Computed properties of KMg2Cd2Sb3 (R-3m)

This crystal was built from KMg2Cd2As3 (R-3m; itself a constructed crystal) by replacing As by Sb.

The geometry is from r2SCAN (500 eV cutoff) under symmetry constraints. Values from the hybrid HSE06, PBEsol and r2SCAN+D4+SOC follow a separate relaxation.

Computing times, on virtual CPUs of a shared Intel Xeon server
Method | k-points | One run
r2SCAN | 6×6×6 | 1.7 min on 1 CPU
PBEsol | 6×6×6 | 64 s on 1 CPU
r2SCAN+D4+SOC | 6×6×6 | 2.2 min on 2 CPUs
HSE06 | 4×4×4 | 1.7 min on 2 CPUs
HISS | 4×4×4 | 1.8 min on 2 CPUs
One run is the wall time to compute the 8-atom cell from scratch, at fixed geometry with those k-points, plus any analysis of its bands, orbitals and charges, which differs between methods. Semilocal runs correct the energies, forces and stresses of HSE06 and HISS for a coarse k-mesh, and a single run's time leaves them out.

The HSE06 k-mesh is coarse, which can put its gap about 0.1 eV off.

The crystal is trigonal (R-3m). Its primitive cell in extended XYZ format, in Å:
8
Lattice="-2.3673 4.1003 0 2.3673 4.1003 0 -2.3673 -1.3668 -12.6578" pbc="T T T"
Mg 0 2.734 -5.127
Mg -2.367 4.1 -7.531
K 0 0 0
Sb -2.367 1.367 -6.329
Sb 0 2.734 -2.344
Sb -2.367 4.1 -10.314
Cd -2.367 1.367 -9.622
Cd 0 5.467 -3.036

Mg has 4 Sb at 2.78 to 2.99 Å.

At 0 K, r2SCAN finds no imaginary vibration at the zone centre.

Property | Method and value
Band gap (eV) | r2SCAN gives 0.59, HSE06 gives 0.80, PBEsol gives 0.20, r2SCAN+D4+SOC gives 0.41
Formation energy (eV/atom) | r2SCAN gives −0.456, HSE06 gives −0.442, PBEsol gives −0.322
Volume per atom (Å³) | r2SCAN gives 30.72, HSE06 gives 30.94, PBEsol gives 29.86, r2SCAN+D4+SOC gives 30.21
Bulk modulus (GPa) | PBEsol gives 30
Harmonic-mean electron mass (m_e) | r2SCAN gives 0.091, HSE06 gives 0.129
Harmonic-mean hole mass (m_e) | r2SCAN gives 0.12, HSE06 gives 0.14
Shear modulus (GPa) | PBEsol gives 18
Debye temperature from elasticity (K) | PBEsol gives 208

In r2SCAN the gap is direct; the valence edge is mainly Sb p; the conduction edge is mainly Cd s, Mg s and Sb s. The hybrid HISS in a DFT program disagrees on the band gap, giving 1.06 eV.